Relaxed crystal structures

Mg2NbN3 (R3c), relaxed in r2SCAN:
{"group": "R3c", "cell": {"a": 5.283, "c": 15.983}, "sites": [["Nb", "6a", 0, 0, 0.008], ["Mg", "6a", 0, 0, 0.1704], ["Mg", "6a", 0, 0, 0.3287], ["N", "18b", 0.3431, -0.0113, 0.2411]]}

Mg2NbN3 (Imm2), relaxed in r2SCAN:
{"group": "Imm2", "cell": {"a": 3.077, "b": 9.274, "c": 4.428}, "sites": [["Nb", "2a", 0, 0, 0.04], ["Mg", "4d", 0, 0.3295, 0.0032], ["N", "2a", 0, 0, 0.4713], ["N", "4d", 0, 0.3452, 0.4909]]}

Mg2NbN3 (Cmcm), relaxed in r2SCAN:
{"group": "Cmcm", "cell": {"a": 9.11, "b": 5.255, "c": 10.472}, "sites": [["Mg", "4a", 0, 0, 0], ["Mg", "8e", 0.3353, 0, 0], ["Mg", "4c", 0, 0.3317, 0.25], ["Nb", "8g", 0.3327, 0.3327, 0.25], ["N", "8f", 0, 0.6847, 0.1271], ["N", "16h", 0.3228, 0.6553, 0.1287]]}

Mg2NbN3 (Cc), relaxed in r2SCAN:
{"group": "Cc", "cell": {"a": 5.393, "b": 9.269, "c": 5.374, "beta": 109.79}, "sites": [["Nb", "4a", 0.022, 0.0827, 0.272], ["Mg", "4a", 0.0136, 0.4155, 0.2319], ["Mg", "4a", 0.0022, 0.7456, 0.2317], ["N", "4a", 0.2453, 0.2444, 0.47], ["N", "4a", 0.2686, 0.5784, 0.47], ["N", "4a", 0.7365, 0.5759, -0.0201]]}
